Relaxed structures: Fm-3m Al(111) on Pnma NiSi(111)

11 cells of Al(111) on 2 of NiSi(111), with [2-31] along [10-1]; the film is strained by +1.7% and −0.9% in the plane and −0.1% along its normal. The learned potential PET-MAD placed the film on the substrate, for up to three pairs of terminations. DFT then relaxed up to 6 Å on each side of the interface, with the rest of the substrate held and the rest of the film rigid, and the same atoms of each slab alone.

The strained slab of Fm-3m Al(111) alone (Al66), relaxed in r2SCAN+rVV10:
66
Lattice="4.2806 6.2264 0 -7.9145 6.2264 0 0 0 25.6" pbc="T T F"
Al 0.546 1.559 7.05
Al -2.002 2.691 7.05
Al -4.55 3.823 7.05
Al 0.274 4.389 7.05
Al -2.274 5.521 7.05
Al 2.55 6.087 7.05
Al -4.821 6.653 7.05
Al 0.002 7.219 7.05
Al -2.545 8.351 7.05
Al -5.093 9.483 7.05
Al -2.817 11.181 7.05
Al -0.386 2.885 9.364
Al -2.934 4.017 9.364
Al 1.89 4.583 9.364
Al -5.481 5.149 9.364
Al -0.658 5.715 9.364
Al 4.166 6.281 9.364
Al -3.205 6.847 9.364
Al 1.619 7.413 9.364
Al -5.753 7.979 9.364
Al -0.929 8.546 9.364
Al -3.477 9.678 9.364
Al -1.048 1.392 11.653
Al 1.228 3.09 11.653
Al -1.32 4.222 11.653
Al -3.867 5.354 11.653
Al 0.957 5.92 11.653
Al -6.415 6.486 11.653
Al -1.591 7.052 11.653
Al -4.139 8.184 11.653
Al 0.685 8.75 11.653
Al -1.863 9.882 11.653
Al -4.41 11.014 11.653
Al 0.56 1.58 13.947
Al -1.988 2.712 13.947
Al -4.535 3.845 13.947
Al 0.288 4.411 13.947
Al -2.259 5.543 13.947
Al 2.564 6.109 13.947
Al -4.807 6.675 13.947
Al 0.017 7.241 13.947
Al -2.531 8.373 13.947
Al -5.079 9.505 13.947
Al -2.802 11.203 13.947
Al -0.102 0.087 16.236
Al -0.374 2.917 16.236
Al -2.922 4.049 16.236
Al 1.902 4.615 16.236
Al -5.469 5.181 16.236
Al -0.646 5.747 16.236
Al -3.193 6.879 16.236
Al 1.631 7.445 16.236
Al -5.741 8.011 16.236
Al -0.917 8.577 16.236
Al -3.465 9.709 16.236
Al -1.034 1.412 18.55
Al 1.242 3.11 18.55
Al -1.306 4.242 18.55
Al -3.853 5.374 18.55
Al 0.97 5.94 18.55
Al -6.401 6.506 18.55
Al -1.577 7.072 18.55
Al -4.125 8.204 18.55
Al 0.699 8.771 18.55
Al -1.849 9.903 18.55
Al -4.397 11.035 18.55

The interface (Al66Ni40Si40), relaxed in r2SCAN+rVV10:
146
Lattice="4.2806 6.2264 0 -7.9145 6.2264 0 0 0 38.4" pbc="T T F"
Ni -5.175 7.168 6.938
Ni 0.923 7.168 6.938
Si -1.191 1.406 7.228
Si -3.008 7.633 7.228
Si -5.209 5.046 7.414
Si 0.888 5.046 7.414
Ni -7.399 6.068 7.547
Ni -1.302 6.068 7.547
Si -2.879 4.424 7.557
Si -4.696 10.65 7.557
Ni -0.696 3.553 7.809
Ni -2.513 9.779 7.809
Si 1.106 2.139 7.884
Si -0.711 8.365 7.884
Ni -2.784 2.45 8.745
Ni -4.601 8.677 8.745
Ni -3.675 6.186 8.955
Ni 2.422 6.186 8.955
Si -7.558 6.534 9.706
Si -1.461 6.534 9.706
Ni -5.838 5 9.852
Ni 0.259 5 9.852
Si -1.139 3.247 10.064
Si -3.596 4.207 10.068
Si 2.502 4.207 10.068
Si -2.955 9.473 10.064
Ni 1.093 2.459 10.236
Ni -0.724 8.685 10.236
Si -5.112 7.145 10.426
Si 0.985 7.145 10.426
Ni -1.063 1.245 11.18
Ni -2.88 7.471 11.18
Ni -1.905 4.991 11.443
Ni -3.722 11.217 11.443
Si -5.763 5.287 12.151
Si 0.335 5.287 12.151
Ni -4.054 3.76 12.362
Ni 2.044 3.76 12.362
Si 0.635 1.997 12.505
Si -1.182 8.223 12.505
Si -1.805 3 12.565
Si -3.622 9.226 12.565
Ni -5.031 7.463 12.708
Ni 1.067 7.463 12.708
Si -3.322 5.936 12.919
Si 2.776 5.936 12.919
Ni -7.167 6.23 13.649
Ni -1.081 6.224 13.66
Ni -0.105 3.755 13.913
Ni -1.911 9.975 13.914
Si -3.928 4.048 14.642
Si 2.139 4.069 14.657
Ni -2.245 2.51 14.841
Ni -4.061 8.758 14.832
Si 0.011 1.756 15.024
Si -5.461 6.992 14.991
Si 0.624 6.952 15.008
Si -1.819 7.971 15.07
Ni -3.219 6.222 15.208
Ni 2.871 6.227 15.194
Si -3.316 10.949 15.422
Si -1.5 4.689 15.454
Ni -5.343 5 16.12
Ni 0.741 4.975 16.205
Ni 1.705 2.502 16.376
Ni -0.11 8.705 16.376
Si -3.961 9.096 17.091
Si -2.153 2.775 17.151
Ni -0.421 1.296 17.276
Ni -2.275 7.525 17.444
Si -3.683 5.766 17.531
Si -6.061 6.771 17.534
Si 2.402 5.898 17.556
Si 0.035 6.777 17.626
Ni -3.25 11.29 17.733
Ni -1.441 5.008 17.759
Si -1.586 9.71 17.78
Si 0.224 3.391 17.94
Ni 2.425 3.808 18.448
Ni -3.674 3.697 18.509
Al -4.065 7.809 19.372
Al -0.817 1.051 19.747
Al -1.457 6.657 19.809
Al -1.37 3.843 19.973
Al 1.213 5.439 19.963
Al -6.272 6.151 20.026
Al 0.905 8.145 20.058
Al -4.018 10.597 20.127
Al 1.353 2.649 20.211
Al -1.465 9.484 20.207
Al -3.755 5.203 20.254
Al -0.453 5.316 22.244
Al 1.835 7.004 22.329
Al -3.271 9.271 22.342
Al -3.567 12.178 22.328
Al -0.25 2.53 22.357
Al -2.768 3.653 22.389
Al 2.099 4.213 22.381
Al -5.316 4.807 22.411
Al -2.962 6.535 22.369
Al -5.515 7.612 22.367
Al -0.693 8.122 22.358
Al 0.744 1.202 24.677
Al -1.804 2.334 24.677
Al -4.352 3.466 24.677
Al 0.472 4.032 24.677
Al -2.076 5.164 24.677
Al 2.748 5.73 24.677
Al -4.623 6.296 24.677
Al 0.2 6.862 24.677
Al -2.347 7.994 24.677
Al -4.895 9.126 24.677
Al -2.619 10.824 24.677
Al -0.864 1.013 26.971
Al 1.412 2.711 26.971
Al -1.136 3.843 26.971
Al -3.684 4.975 26.971
Al 1.14 5.541 26.971
Al -6.231 6.108 26.971
Al -1.408 6.673 26.971
Al -3.955 7.806 26.971
Al 0.868 8.372 26.971
Al -1.679 9.504 26.971
Al -4.227 10.636 26.971
Al -0.202 2.507 29.261
Al -2.75 3.639 29.261
Al 2.074 4.205 29.261
Al -5.297 4.771 29.261
Al -0.474 5.337 29.261
Al -3.021 6.469 29.261
Al 1.802 7.035 29.261
Al -5.569 7.601 29.261
Al -0.745 8.167 29.261
Al -3.293 9.299 29.261
Al -3.564 12.13 29.261
Al 0.73 1.181 31.574
Al -1.818 2.314 31.574
Al -4.366 3.446 31.574
Al 0.458 4.012 31.574
Al -2.09 5.144 31.574
Al 2.734 5.71 31.574
Al -4.637 6.276 31.574
Al 0.187 6.842 31.574
Al -2.361 7.974 31.574
Al -4.909 9.106 31.574
Al -2.633 10.804 31.574

The interface (Al66Ni40Si40), relaxed in r2SCAN+rVV10:
146
Lattice="4.2806 6.2264 0 -7.9145 6.2264 0 0 0 38.4" pbc="T T F"
Ni 1.601 3.507 6.818
Ni -0.216 9.733 6.818
Ni -5.246 7.321 7.214
Ni 0.852 7.321 7.214
Si -1.274 1.474 7.578
Si -3.092 7.7 7.578
Si -2.858 4.412 7.932
Si -5.335 5.252 7.878
Si 0.762 5.252 7.878
Ni -7.493 6.112 7.946
Ni -1.395 6.112 7.946
Si -4.675 10.638 7.932
Ni -0.702 3.598 8.234
Ni -2.519 9.825 8.234
Si 1.026 2.068 8.37
Si -0.791 8.295 8.37
Ni -2.786 2.448 9.171
Ni -4.603 8.675 9.171
Ni -3.705 6.184 9.299
Ni 2.393 6.184 9.299
Si -7.578 6.51 10.136
Si -1.48 6.51 10.136
Ni -5.837 5.004 10.274
Ni 0.26 5.004 10.274
Si -1.138 3.248 10.471
Si -3.593 4.221 10.464
Si 2.504 4.22 10.464
Si -2.955 9.474 10.471
Ni 1.095 2.46 10.644
Ni -0.722 8.687 10.644
Si -5.106 7.143 10.834
Si 0.991 7.142 10.834
Ni -1.069 1.246 11.589
Ni -2.886 7.473 11.589
Ni -1.907 4.987 11.858
Ni -3.724 11.213 11.858
Si -5.763 5.287 12.563
Si 0.335 5.287 12.563
Ni -4.054 3.76 12.774
Ni 2.044 3.76 12.774
Si 0.635 1.997 12.918
Si -1.182 8.223 12.918
Si -1.805 3 12.977
Si -3.622 9.226 12.977
Ni -5.031 7.463 13.12
Ni 1.067 7.463 13.12
Si -3.329 5.931 13.336
Si 2.77 5.932 13.338
Ni -7.181 6.227 14.068
Ni -1.078 6.222 14.052
Ni -0.09 3.744 14.327
Ni -1.916 9.981 14.33
Si 2.187 4.035 15.04
Si -3.934 4.064 15.057
Ni -2.212 2.536 15.284
Ni -4.028 8.737 15.293
Si -5.464 6.964 15.399
Si 0.646 7.008 15.366
Si -1.806 7.97 15.447
Si 0.009 1.752 15.518
Ni -3.22 6.222 15.607
Ni 2.888 6.229 15.618
Si -1.496 4.696 15.835
Si -3.322 10.905 15.858
Ni 0.773 5.032 16.485
Ni -5.323 5.005 16.612
Ni -0.089 8.745 16.744
Ni -6.164 8.715 16.771
Si -2.212 2.888 17.652
Ni -2.223 7.494 17.735
Si -4.024 9.005 17.712
Si -3.6 5.704 17.948
Si 2.473 5.705 17.912
Si 0.083 6.801 17.911
Ni -0.442 1.369 17.957
Si -6.092 6.786 17.993
Ni -1.373 5.037 18.098
Ni -3.246 11.219 18.132
Si 0.515 3.644 18.234
Si -1.553 9.65 18.21
Al 1.806 7.507 19.802
Al 0.092 0.178 20.137
Al -2.716 4.129 20.053
Al -5.217 5.32 20.129
Al -2.973 7.079 20.112
Al -5.493 8.14 20.168
Al -3.348 9.869 20.228
Al 1.986 4.663 20.258
Al -0.485 5.843 20.266
Al -0.689 8.67 20.326
Al -0.242 2.855 20.381
Al -2.114 5.689 22.443
Al 2.732 6.293 22.399
Al 0.78 1.686 22.513
Al -1.849 2.843 22.495
Al -4.349 4.005 22.474
Al 0.444 4.544 22.514
Al -4.609 6.832 22.455
Al 0.206 7.375 22.523
Al -2.368 8.54 22.493
Al -4.923 9.672 22.52
Al -2.603 11.353 22.466
Al -0.88 1.534 24.808
Al 1.396 3.232 24.808
Al -1.151 4.364 24.808
Al -3.699 5.496 24.808
Al 1.125 6.062 24.808
Al -6.247 6.628 24.808
Al -1.423 7.194 24.808
Al -3.971 8.326 24.808
Al 0.853 8.893 24.808
Al -1.695 10.025 24.808
Al -4.242 11.157 24.808
Al 0.06 0.213 27.102
Al -0.212 3.043 27.102
Al -2.759 4.176 27.102
Al 2.064 4.742 27.102
Al -5.307 5.308 27.102
Al -0.483 5.874 27.102
Al -3.031 7.006 27.102
Al 1.793 7.572 27.102
Al -5.579 8.138 27.102
Al -0.755 8.704 27.102
Al -3.302 9.836 27.102
Al 0.722 1.707 29.392
Al -1.825 2.839 29.392
Al -4.373 3.971 29.392
Al 0.451 4.537 29.392
Al -2.097 5.67 29.392
Al 2.727 6.236 29.392
Al -4.645 6.802 29.392
Al 0.179 7.368 29.392
Al -2.369 8.5 29.392
Al -4.916 9.632 29.392
Al -2.64 11.33 29.392
Al -0.894 1.514 31.705
Al 1.383 3.212 31.705
Al -1.165 4.344 31.705
Al -3.713 5.476 31.705
Al 1.111 6.042 31.705
Al -6.261 6.608 31.705
Al -1.437 7.174 31.705
Al -3.984 8.306 31.705
Al 0.839 8.872 31.705
Al -1.708 10.004 31.705
Al -4.256 11.136 31.705
